Relaxed structures: Au9In4 with Cu on 14 of 36 Au sites and Zn on 6 of 16 In sites

The cell and atoms relaxed within their starting symmetry. The learned potential PET-MAD chose the sites of any additives.

The crystal (Au22Cu14In10Zn6), relaxed in r2SCAN:
{"group": "Cm", "cell": {"a": 13.444, "b": 13.373, "c": 9.469, "beta": 90.85}, "sites": [["Au", "2a", 0.0143, 0.5, 0.1389], ["Au", "2a", 0.1093, 0, 0.1075], ["Au", "2a", 0.1935, 0, 0.5457], ["Au", "2a", 0.3337, 0.5, 0.5209], ["Au", "2a", 0.3553, 0, 0.3473], ["Au", "2a", 0.3911, 0.5, 0.0987], ["Au", "4b", 0.1505, 0.3238, 0.1736], ["Au", "4b", 0.1691, 0.364, 0.855], ["Au", "4b", 0.1918, 0.3208, 0.4772], ["Au", "4b", 0.3187, 0.1304, 0.8131], ["Au", "4b", 0.3533, 0.193, 0.2128], ["Au", "4b", 0.4767, 0.3179, 0.4534], ["Au", "4b", 0.4966, 0.3889, 0.8831], ["Au", "4b", 0.5, 0.1583, 0.6555], ["Cu", "2a", 0.0095, 0, 0.6377], ["Cu", "2a", 0.1634, 0, 0.8328], ["Cu", "2a", 0.1654, 0.5, 0.3344], ["Cu", "2a", 0.3209, 0.5, 0.8315], ["Cu", "2a", 0.498, 0, 0.85], ["Cu", "2a", 0.499, 0.5, 0.3513], ["Cu", "4b", 0.1779, 0.1766, 0.9943], ["Cu", "4b", 0.3257, 0.318, 0.003], ["Cu", "4b", 0.3276, 0.1694, 0.5018], ["Cu", "4b", 0.496, 0.3341, 0.1685], ["In", "2a", 0.1382, 0.5, 0.6286], ["In", "2a", 0.3117, 0, 0.0483], ["In", "4b", 0.1338, 0.1778, 0.6831], ["In", "4b", 0.1655, 0.1365, 0.3199], ["In", "4b", 0.3485, 0.3242, 0.6932], ["In", "4b", 0.4868, 0.1859, 0.9771], ["Zn", "2a", 0.2018, 0.5, 0.0549], ["Zn", "2a", 0.3857, 0, 0.6213], ["Zn", "4b", 0.0099, 0.3728, 0.3697], ["Zn", "4b", 0.3261, 0.3817, 0.2908]]}
